Relaxed surfaces of Cd3Mo2Ge3O12 (Ia-3d)

Miller indices refer to the conventional cell with roughly a = 12.4 Å. A slab's termination, or an adsorbate's site, needn't be the most stable one. Unless it was free, the lattice is the bulk crystal's, which may come from another functional.

A (110) slab (24 Cd, 24 Ge, 16 Mo and 96 O atoms, net moment 2 μB), relaxed in r2SCAN+U with the first 84 atoms held:
160
Lattice="10.826 0 0 -3.6087 10.2069 0 0 0 32.2588" pbc="T T F"
O 1.308 3.736 11.527
O 0.496 6.471 11.527
O 6.233 2.73 11.71
O 6.397 7.477 11.71
Cd 2.706 0 12.051
Ge 4.511 2.552 12.051
Cd 6.315 5.103 12.051
Ge -2.706 7.655 12.051
O 4.105 4.235 12.392
O 8.526 5.972 12.392
O 9.544 0.073 12.574
O 3.086 10.134 12.574
Cd 8.119 1.914 13.156
Ge 0.902 3.19 13.156
O -0.82 3.574 13.172
O 2.624 6.633 13.172
Ge 0.902 7.017 13.156
Cd 4.511 8.293 13.156
O 4.131 1.424 13.354
O -2.327 8.783 13.354
O 1.282 1.497 13.481
O 0.523 8.71 13.481
O 7.252 3.952 14.078
O 5.379 6.255 14.078
Mo 0 0 14.261
Mo 5.413 0 14.261
Mo -1.804 5.103 14.261
Mo 3.609 5.103 14.261
O 1.839 3.952 14.443
O -0.034 6.255 14.443
O 6.695 1.497 15.041
O 5.936 8.71 15.041
O 9.544 1.424 15.167
O 3.086 8.783 15.167
O 4.593 3.574 15.349
O 8.037 6.633 15.349
Cd 2.706 1.914 15.366
Ge 6.315 3.19 15.366
Ge 6.315 7.017 15.366
Cd -0.902 8.293 15.366
O 4.131 0.073 15.947
O -2.327 10.134 15.947
O -1.308 4.235 16.129
O 3.113 5.972 16.129
Cd 8.119 0 16.47
Ge -0.902 2.552 16.47
Cd 0.902 5.103 16.47
Ge 2.706 7.655 16.47
O 0.82 2.73 16.812
O 0.984 7.477 16.812
O 6.721 3.736 16.994
O 5.909 6.471 16.994
Ge 4.511 0.638 17.575
O 3.574 2.134 17.592
Cd 4.511 4.465 17.575
Cd 8.119 5.741 17.575
O -1.77 8.073 17.592
Ge -2.706 9.569 17.575
O 8.987 1.818 17.774
O 3.643 8.389 17.774
O 6.233 0.844 17.9
O 6.397 9.363 17.9
O 2.3 4.604 18.498
O -0.496 5.602 18.498
Mo 1.804 2.552 18.68
Mo 7.217 2.552 18.68
Mo 0 7.655 18.68
Mo 5.413 7.655 18.68
O 1.308 0.499 18.863
O 0.496 9.708 18.863
O 8.202 4.259 19.46
O 4.429 5.948 19.46
O 5.447 3.285 19.587
O 7.183 6.921 19.587
Cd 9.924 0.638 19.785
O 0.034 2.97 19.769
Ge -0.902 4.465 19.785
Ge 2.706 5.741 19.785
O 1.77 7.237 19.769
Cd 2.706 9.569 19.785
O 7.713 1.368 20.367
O 4.917 8.839 20.367
O 2.789 2.374 20.549
O -0.984 7.833 20.549
O 10.329 0.772 7.397
Ge 2.96 7.103 7.416
Ge -0.805 2.55 7.475
Cd 8.351 0.004 8
Cd 0.715 4.976 8.079
O 8.218 2.246 8.165
O 4.308 8.042 8.223
O 2.333 1.449 8.387
O -0.511 8.94 8.439
Ge 4.435 4.596 8.532
Ge 8.031 5.653 8.469
Cd -2.611 9.729 8.532
O 1.697 6.894 8.727
Cd 4.328 0.71 8.885
O 5.375 3.008 8.953
O 7.171 7.277 8.97
O -0.02 3.154 9.109
O -0.997 6.055 9.147
O 2.697 4.191 9.211
O 6.546 0.464 9.577
Mo 7.114 2.598 9.721
Mo 1.805 2.5 9.837
Mo 5.506 7.63 9.82
Mo -0.06 7.697 9.758
O 6.055 9.658 9.77
O 7.705 4.553 9.99
O 4.84 5.678 10.003
O 1.014 9.178 10.749
O 0.803 1.017 10.792
O 3.552 1.775 10.801
O -1.732 8.414 10.791
O 8.791 2.062 10.92
O 3.77 8.109 10.936
Ge 2.719 9.533 10.949
Ge 9.916 0.691 10.981
Cd -0.995 4.455 10.957
Cd 2.723 5.704 10.999
Cd 6.303 5.099 20.801
Ge 4.511 2.549 20.898
Ge -2.689 7.605 20.902
Cd 2.765 0.004 21.054
O 4.944 0.891 21.3
O -3.104 9.292 21.285
O -0.595 5.05 21.417
O 2.359 5.146 21.41
Ge 8.151 1.906 21.986
Cd 0.972 3.078 21.959
Cd 0.852 7.117 21.977
Ge 4.471 8.291 21.994
O 9.833 1.399 22.057
O 4.846 3.83 22.078
O 7.763 6.373 22.104
O 4.621 6.54 22.14
O 2.79 8.851 22.063
O 7.956 3.651 22.189
O 1.722 1.148 22.957
O 0.163 9.084 23.025
Mo 7.264 10.058 23.119
O 7.048 1.355 23.243
Mo -1.664 4.971 23.239
Mo 3.485 5.216 23.226
O 5.552 8.811 23.274
Mo 1.848 10.201 23.376
O 2.594 3.658 23.625
O -0.75 6.522 23.605
O -0.601 3.741 23.789
O 2.401 6.428 23.765
Cd 6.08 3.293 23.918
O 4.465 1.597 23.985
Cd 6.569 6.919 23.993
O -2.625 8.547 24.152
Ge 2.665 1.846 24.446
O 7.803 5.031 24.417
O 4.867 5.183 24.391
Ge -0.839 8.291 24.541
O 2.316 9.478 24.803

A (110) slab (24 Cd, 24 Ge, 16 Mo and 96 O atoms), relaxed in r2SCAN+U:
160
Lattice="10.826 0 0 -3.6087 10.2069 0 0 0 32.2588" pbc="T T F"
O 10.481 0.87 7.132
O 4.269 5.767 7.224
O 7.103 5.708 7.339
O 2.036 9.618 7.522
Mo 5.624 6.847 7.679
Ge 9.117 1.074 8.144
Cd 6.672 3.895 8.216
Mo 0.341 9.086 8.232
O 8.647 2.796 8.306
O -1.713 8.679 8.302
O 4.202 8.221 8.395
Ge 3.534 9.867 8.406
Cd 1.213 0.67 8.534
O 3.385 0.933 8.477
Cd 2.687 5.265 8.496
Cd -0.995 4.602 8.574
O 0.571 7.1 8.812
O 5.96 2.106 8.939
O 1.072 3.927 8.951
O 6.567 7.692 9.174
Ge 4.316 2.063 9.502
Ge -2.533 7.724 9.529
O 9.656 0.537 9.823
O 3.823 3.731 9.782
O -2.041 6.058 9.799
O 3.262 10.003 10.204
O 2.659 6.446 10.481
Ge 0.991 7.009 10.535
Ge 0.896 3.248 10.587
Cd 4.557 8.139 10.63
O 1.301 1.534 10.716
Cd 8.173 1.924 10.755
O -0.823 3.525 10.767
O -2.317 8.711 10.96
O 4.261 1.276 11.097
O 0.752 8.659 11.122
Mo 0.019 0.041 11.602
O 7.297 3.836 11.568
Mo 3.679 4.957 11.629
O 5.367 6.236 11.555
Mo 9.017 5.098 11.698
O 0.02 6.194 11.755
Mo 1.878 10.141 11.782
O 1.879 3.879 11.913
O 5.983 8.723 12.455
O 6.673 1.406 12.58
O 3.099 8.736 12.622
O 9.566 1.391 12.651
Cd 2.703 1.827 12.803
O 4.62 3.52 12.826
O 8.052 6.598 12.819
Ge 6.335 7.009 12.794
Cd -0.918 8.26 12.759
Ge 6.335 3.139 12.85
O -2.349 10.165 13.337
O 0.599 10.166 13.441
O 3.17 5.921 13.464
O -1.303 4.23 13.579
Ge -0.884 2.549 13.929
Cd 0.943 5.052 13.868
Ge 2.74 7.57 13.91
Cd 4.618 10.135 13.962
O 0.837 2.729 14.274
O 1.025 7.359 14.261
O 5.939 6.456 14.43
O 6.737 3.699 14.471
O 3.582 2.065 15.024
Cd 4.534 4.446 14.996
Cd 8.152 5.717 15.014
O -1.712 8.101 14.987
Ge -2.685 9.574 14.975
Ge 4.551 0.592 15.051
O 9.032 1.805 15.247
O 3.668 8.321 15.203
O 6.424 9.329 15.325
O 6.274 0.799 15.382
O 2.345 4.572 15.906
O -0.493 5.587 15.974
Mo 1.831 2.524 16.136
Mo 7.252 2.513 16.145
Mo 0.027 7.627 16.122
Mo 5.448 7.616 16.112
O 1.311 0.483 16.283
O 0.541 9.675 16.351
O 8.229 4.225 16.932
O 4.47 5.903 16.875
O 7.228 6.909 17.01
O 5.473 3.218 17.054
Cd 9.956 0.614 17.243
Ge 2.747 5.696 17.207
O 1.778 7.168 17.234
O 0.092 2.997 17.27
Ge -0.881 4.471 17.283
Cd 2.73 9.55 17.261
O 7.743 1.352 17.827
O 4.933 8.803 17.786
O 2.829 2.256 17.997
O -0.968 7.832 17.984
Ge 4.544 2.467 18.347
Cd 6.422 5.032 18.296
Ge -2.689 7.652 18.328
Cd -0.861 10.156 18.39
O -3.107 9.334 18.679
O 4.974 0.817 18.794
O 2.404 5.063 18.817
O -0.544 5.061 18.92
O 9.856 1.494 19.438
Ge 4.531 8.242 19.407
O 2.816 8.623 19.431
Ge 8.139 1.906 19.463
Cd 0.887 3.157 19.498
Cd 0.899 6.931 19.455
O 4.904 3.633 19.636
O 7.761 6.494 19.606
O 4.868 6.51 19.677
O 7.788 3.619 19.802
O 0.075 8.982 20.344
O 1.825 1.09 20.502
Mo 3.683 5.037 20.476
Mo 1.875 10.06 20.628
Mo 7.212 10.201 20.559
O 7.172 1.133 20.702
Mo -1.785 5.144 20.656
O 5.493 8.94 20.689
O 2.557 3.555 21.135
O 2.457 6.379 21.16
O -0.513 3.607 21.297
O -0.503 6.637 21.542
Cd 6.369 7.027 21.502
O -2.627 8.628 21.49
Cd 6.361 3.036 21.628
Ge 2.796 1.905 21.722
Ge -0.908 8.351 21.67
O 4.464 1.343 21.776
O 5.066 4.899 22.054
O 7.852 5.64 22.435
O -0.237 0.954 22.458
O 2.018 8.834 22.476
Ge -0.729 2.62 22.728
Ge 2.512 7.166 22.755
O 8.371 2.588 23.083
O 4.156 7.209 23.319
O -0.732 9.03 23.306
O 2.376 1.996 23.445
Cd -0.591 5.774 23.723
Cd -2.799 9.705 23.683
Cd 4.492 0.162 23.761
O 1.581 6.036 23.78
O 6.006 3.118 23.864
Ge 5.339 4.763 23.852
O 0.091 3.576 23.955
Mo 2.146 3.982 24.026
O 6.843 7.9 23.95
Cd 4.868 8.999 24.042
Ge 7.312 6.177 24.113
Mo 7.429 1.743 24.579
O 3.84 4.515 24.735
O 8.908 0.605 24.918
O 6.075 0.663 25.033
O 8.677 5.973 25.125

A (110) slab (24 Cd, 24 Ge, 16 Mo and 96 O atoms), relaxed in r2SCAN+U with the first 84 atoms held:
160
Lattice="10.826 0 0 -3.6087 10.2069 0 0 0 32.0766" pbc="T T F"
O 7.713 1.368 11.527
O 4.917 8.839 11.527
O 2.789 2.374 11.71
O -0.984 7.833 11.71
Cd 2.706 0 12.051
Ge 4.511 2.552 12.051
Cd 6.315 5.103 12.051
Ge -2.706 7.655 12.051
O 4.917 0.869 12.392
O -3.113 9.338 12.392
O -0.523 5.03 12.574
O 2.327 5.176 12.574
O 9.842 1.529 13.172
Ge 8.119 1.914 13.156
Cd 0.902 3.19 13.156
Cd 0.902 7.017 13.156
Ge 4.511 8.293 13.156
O 2.789 8.678 13.172
O 4.89 3.679 13.354
O 7.74 6.528 13.354
O 7.74 3.606 13.481
O 4.89 6.6 13.481
O 1.77 1.152 14.078
O 0.034 9.055 14.078
Mo 0 0 14.261
Mo 5.413 0 14.261
Mo -1.804 5.103 14.261
Mo 3.609 5.103 14.261
O 7.183 1.152 14.443
O 5.447 9.055 14.443
O 2.327 3.606 15.041
O -0.523 6.6 15.041
O -0.523 3.679 15.167
O 2.327 6.528 15.167
O 4.429 1.529 15.349
O -2.624 8.678 15.349
Ge 2.706 1.914 15.366
Cd 6.315 3.19 15.366
Cd 6.315 7.017 15.366
Ge -0.902 8.293 15.366
O 4.89 5.03 15.947
O 7.74 5.176 15.947
O 10.33 0.869 16.129
O 2.3 9.338 16.129
Cd 8.119 0 16.47
Ge -0.902 2.552 16.47
Cd 0.902 5.103 16.47
Ge 2.706 7.655 16.47
O 8.202 2.374 16.812
O 4.429 7.833 16.812
O 2.3 1.368 16.994
O -0.496 8.839 16.994
Cd 4.511 0.638 17.575
O 5.447 2.97 17.592
Ge 4.511 4.465 17.575
Ge 8.119 5.741 17.575
O 7.183 7.237 17.592
Cd -2.706 9.569 17.575
O 0.034 3.285 17.774
O 1.77 6.921 17.774
O 2.789 4.259 17.9
O -0.984 5.948 17.9
O 6.721 0.499 18.498
O 5.909 9.708 18.498
Mo 1.804 2.552 18.68
Mo 7.217 2.552 18.68
Mo 0 7.655 18.68
Mo 5.413 7.655 18.68
O 7.713 4.604 18.863
O 4.917 5.602 18.863
O 0.82 0.844 19.46
O 0.984 9.363 19.46
O 3.574 1.818 19.587
O -1.77 8.389 19.587
Ge 9.924 0.638 19.785
O 8.987 2.134 19.769
Cd -0.902 4.465 19.785
Cd 2.706 5.741 19.785
O 3.643 8.073 19.769
Ge 2.706 9.569 19.785
O 1.308 3.736 20.367
O 0.496 6.471 20.367
O 6.233 2.73 20.549
O 6.397 7.477 20.549
Ge 9.857 2.637 7.381
O -1.242 4.423 7.375
O 3.048 5.782 7.379
Ge 2.775 7.568 7.384
Cd 0.902 5.103 7.865
Cd 8.119 0 8.087
O 0.747 2.832 8.196
O 1.057 7.374 8.198
O 6.527 3.677 8.443
O 6.106 6.532 8.442
Ge 4.483 0.581 8.479
Cd 4.33 4.427 8.525
Cd 8.303 5.781 8.516
Ge -2.678 9.626 8.479
O 8.817 1.958 8.96
O 3.6 2.212 8.991
O -1.796 7.995 8.99
O 3.813 8.25 8.961
O 6.301 0.951 9.185
O 6.329 9.257 9.185
Mo 7.165 2.663 9.719
Mo 5.465 7.544 9.718
Mo 1.835 2.503 9.771
O 2.32 4.565 9.762
O -0.519 5.642 9.761
Mo -0.032 7.704 9.771
O 1.262 0.515 9.976
O 0.542 9.692 9.976
O 8.239 4.106 10.673
O 4.391 6.099 10.67
O 0.139 2.959 10.943
O 5.563 3.284 10.851
O 7.066 6.924 10.852
O 1.664 7.247 10.944
Cd 9.978 0.577 10.996
Ge -0.869 4.421 10.961
Ge 2.672 5.786 10.961
Cd 2.652 9.63 10.996
Cd 2.707 0 20.816
Ge 4.53 2.502 20.9
Ge 8.1 7.705 20.9
Cd 6.315 5.103 21.057
O 4.099 4.186 21.286
O 8.532 6.021 21.286
O 9.598 0.049 21.416
O 3.032 10.158 21.416
Cd 8.065 2.021 21.977
Ge 0.862 3.181 21.99
O -0.821 3.696 22.048
O 2.625 6.511 22.047
Ge 0.943 7.025 21.99
Cd 4.566 8.186 21.977
O 4.162 1.276 22.107
O 1.045 1.431 22.149
O 0.76 8.776 22.149
O -2.357 8.931 22.107
O 7.294 3.941 22.978
O 5.337 6.266 22.978
Mo 3.656 4.964 23.124
Mo -1.852 5.243 23.124
Mo 10.698 0.142 23.24
Mo 1.932 10.065 23.24
O 1.931 3.719 23.28
O -0.126 6.488 23.28
O 6.453 1.401 23.63
O 6.177 8.806 23.63
O 9.64 1.376 23.79
O 2.99 8.83 23.789
Cd 2.963 1.818 23.986
Cd -1.159 8.388 23.986
O 4.576 3.449 24.163
O 8.054 6.758 24.163
O 1.244 0.094 24.411
O 0.559 10.113 24.411
Ge 6.381 3.207 24.501
Ge 6.25 7 24.501

A (100) slab (24 Cd, 24 Ge, 16 Mo and 96 O atoms, net moment 4 μB), relaxed in r2SCAN+U with the first 60 atoms held:
160
Lattice="12.5008 0 0 0 12.5008 0 0 0 27.0808" pbc="T T F"
O 8.953 1.163 11.697
O 3.548 5.088 11.697
O 9.798 7.413 11.697
O 2.702 11.338 11.697
O 5.088 2.445 11.955
O 7.413 3.806 11.955
O 1.163 8.695 11.955
O 11.338 10.056 11.955
Ge 1.563 0 12.378
Cd 4.688 0 12.378
Ge 7.813 0 12.378
Cd 10.938 0 12.378
Mo 3.125 3.125 12.378
Mo 9.376 3.125 12.378
Cd 1.563 6.25 12.378
Ge 4.688 6.25 12.378
Cd 7.813 6.25 12.378
Ge 10.938 6.25 12.378
Mo 3.125 9.376 12.378
Mo 9.376 9.376 12.378
O 11.338 2.445 12.8
O 1.163 3.806 12.8
O 7.413 8.695 12.8
O 5.088 10.056 12.8
O 2.702 1.163 13.058
O 9.798 5.088 13.058
O 3.548 7.413 13.058
O 8.953 11.338 13.058
O 6.673 0.68 13.54
O 5.828 5.57 13.54
O 12.078 6.931 13.54
O 0.423 11.82 13.54
Ge 0 3.125 13.94
Cd 6.25 3.125 13.94
Cd 0 9.376 13.94
Ge 6.25 9.376 13.94
O 8.695 2.702 14.34
O 3.806 3.548 14.34
O 10.056 8.953 14.34
O 2.445 9.798 14.34
O 10.538 0.423 14.822
O 1.962 5.828 14.822
O 8.213 6.673 14.822
O 4.288 12.078 14.822
O 0.68 1.962 15.08
O 11.82 4.288 15.08
O 5.57 8.213 15.08
O 6.931 10.538 15.08
Mo 0 0 15.503
Mo 6.25 0 15.503
Cd 3.125 1.563 15.503
Ge 9.376 1.563 15.503
Ge 3.125 4.688 15.503
Cd 9.376 4.688 15.503
Mo 0 6.25 15.503
Mo 6.25 6.25 15.503
Cd 3.125 7.813 15.503
Ge 9.376 7.813 15.503
Ge 3.125 10.938 15.503
Cd 9.376 10.938 15.503
O 5.989 0.737 7.498
O 0.261 6.987 7.498
Ge 0.059 3.157 7.581
Ge 6.191 9.408 7.581
Cd 6.2 2.887 7.83
Cd 0.05 9.137 7.83
O 3.853 2.777 8.109
O 8.436 3.612 8.088
O 2.397 9.027 8.109
O 10.315 9.862 8.088
O 2.073 0.358 8.633
O 4.178 6.609 8.633
O 10.468 5.842 8.72
O 8.283 12.092 8.72
O 11.932 1.994 8.819
O 0.68 4.319 8.817
O 6.819 8.244 8.819
O 5.571 10.569 8.817
Mo 6.31 0.019 9.131
Mo 12.441 6.269 9.131
Ge 3.238 1.568 9.208
Ge 9.214 4.692 9.218
Ge 3.013 7.818 9.208
Ge 9.537 10.942 9.218
Mo 0.108 0.061 9.305
Cd 9.296 1.61 9.346
Cd 3.124 4.629 9.282
Mo 6.142 6.311 9.305
Cd 9.455 7.86 9.346
Cd 3.127 10.88 9.282
O 5.618 4.301 9.681
O 0.633 10.551 9.681
O 6.969 1.895 9.816
O 11.782 8.145 9.816
O 4.419 0.406 9.901
O 8.123 5.924 9.903
O 1.831 6.656 9.901
O 10.628 12.175 9.903
O 2.474 2.632 10.429
O 9.963 3.554 10.38
O 3.777 8.883 10.429
O 8.788 9.805 10.38
Ge 6.254 3.124 10.838
Cd 12.477 3.207 10.783
Ge 12.497 9.375 10.838
Cd 6.274 9.458 10.783
O 0.409 0.665 11.212
O 12.055 5.556 11.19
O 5.842 6.915 11.212
O 6.697 11.806 11.19
O 5.624 1.973 15.88
O 0.626 8.224 15.88
O 6.906 4.296 15.965
O 11.846 10.546 15.965
O 8.248 0.371 16.154
O 4.305 5.786 16.182
O 10.503 6.622 16.154
O 1.945 12.036 16.182
O 9.969 2.752 16.675
O 2.375 3.538 16.68
O 8.782 9.002 16.675
O 3.875 9.788 16.68
Ge 6.276 3.083 17.1
Cd 12.394 3.241 17.124
Ge 12.475 9.333 17.1
Cd 6.357 9.491 17.124
O 12.071 0.865 17.411
O 6.68 7.115 17.411
O 0.393 5.609 17.467
O 5.857 11.859 17.467
O 3.568 1.343 17.774
O 2.682 7.593 17.774
O 8.742 5.016 18.032
O 10.009 11.266 18.032
O 7.493 2.38 18.118
O 11.259 8.631 18.118
O 5.032 3.704 18.197
O 1.219 9.954 18.197
Cd 7.802 0.007 18.441
Cd 10.949 6.257 18.441
Mo 3.153 3.198 18.478
Mo 3.097 9.449 18.478
Mo 9.413 3.125 18.58
Mo 9.338 9.375 18.58
Ge 11.03 0.093 18.678
Cd 4.772 6.181 18.653
Ge 7.721 6.344 18.678
Cd 1.479 12.432 18.653
Ge 4.724 0.166 18.78
O 2.886 5.153 18.848
Ge 1.526 6.416 18.78
O 3.364 11.403 18.848
O 11.071 3.879 18.881
O 7.68 10.129 18.881
O 9.69 1.203 19.121
O 9.061 7.453 19.121
O 2.2 2.603 19.742
O 4.05 8.853 19.742
O 6.553 5.934 19.845
O 12.198 12.184 19.845
